Relaxed structures from a DFT study of the aqueous cleavage of the Sn-O bond of Sn(OH)3-OGa(OH)2(H2O) (a cluster model of an oxide of In, Ga, Zn or Sn, such as IGZO or ITO) by HF; 3 further explicit waters

They can include metastable forms and fragments. Learned potentials proposed many of the starting structures.

The reactants' complex (1 F, 1 Ga, 14 H, 10 O and 1 Sn atoms, singlet), relaxed in B3LYP-D4 in a continuum of water:
27
pbc="F F F"
O 2.405 -0.226 -1.684
Ga 0.843 -1.167 -1.427
O 0.842 -2.921 -1.897
O -0.625 -0.193 -2.246
O 0.464 -0.783 0.393
Sn 0.385 1.217 1.2
O -0.556 1.723 -0.539
O 2.297 1.562 0.153
O 1.348 0.569 2.851
F -1.883 -1.658 1.054
O 0.239 3.105 1.891
O -2.738 -1.46 -1.407
O -1.58 0.606 1.96
H 2.553 0.055 -2.6
H -0.047 -3.305 -1.844
H -1.486 -0.687 -2.026
H -0.668 0.664 -1.692
H -0.393 2.645 -0.79
H 2.443 0.908 -0.622
H 1.567 -0.373 2.768
H -0.372 -1.267 0.663
H 0.659 3.188 2.762
H 3.072 1.486 0.736
H -2.466 -1.595 -0.456
H -2.852 -2.349 -1.776
H -1.816 -0.354 1.644
H -1.636 0.611 2.931

The products' complex (1 F, 1 Ga, 14 H, 10 O and 1 Sn atoms, singlet), relaxed in B3LYP-D4 in a continuum of water:
27
pbc="F F F"
O -0.117 -4.162 1.558
Ga 0.298 -2.449 1.077
O 1.095 -2.121 -0.563
O 1.28 -1.363 2.212
O -1.437 -1.568 1.068
Sn 0.241 1.901 -0.114
O 1.733 0.902 1.139
O -1.167 0.904 0.993
O -1.253 2.658 -1.288
F 0.256 3.408 1.23
O 1.802 2.64 -1.164
O -2.142 0.379 -2.454
O 0.333 0.184 -1.43
H 0.649 -4.751 1.486
H 0.901 -2.803 -1.224
H -2.213 0.44 -3.419
H 0.909 -1.295 3.105
H 1.528 -0.005 1.586
H -1.254 1.267 1.888
H -0.892 3.281 -1.938
H -2.052 -1.852 0.371
H 2.136 3.449 -0.745
H -1.345 -0.517 1.016
H 2.607 0.832 0.722
H -1.995 1.309 -2.139
H -0.541 0.057 -1.892
H 0.64 -0.726 -1.081

An intermediate (1 F, 1 Ga, 14 H, 10 O and 1 Sn atoms, singlet), relaxed in B3LYP-D4 in a continuum of water:
27
pbc="F F F"
O -0.322 -3.458 0.917
Ga 0.488 -1.931 0.338
O 0.909 -0.753 1.814
O 1.985 -2.166 -0.695
O -0.632 -0.766 -0.648
Sn -0.933 1.365 -0.57
O -2.361 1.029 -1.961
O 0.532 1.482 -2.226
O 0.702 1.503 0.651
F -1.083 3.371 -0.74
O -2.093 1.231 1.104
O -1.338 -0.414 3.063
O 2.692 0.089 -1.936
H -1.073 -3.265 1.499
H 0.965 0.191 1.41
H -1.314 0.091 3.89
H -1.675 0.223 2.367
H -2.819 1.855 -2.18
H 1.377 0.918 -2.116
H 1.497 1.805 0.184
H 2.488 -0.755 -1.443
H 2.677 -2.686 -0.259
H -3.024 1.101 0.864
H 0.146 1.254 -3.088
H 0.103 -0.683 2.429
H -1.211 -1.205 -1.292
H 3.319 0.572 -1.376
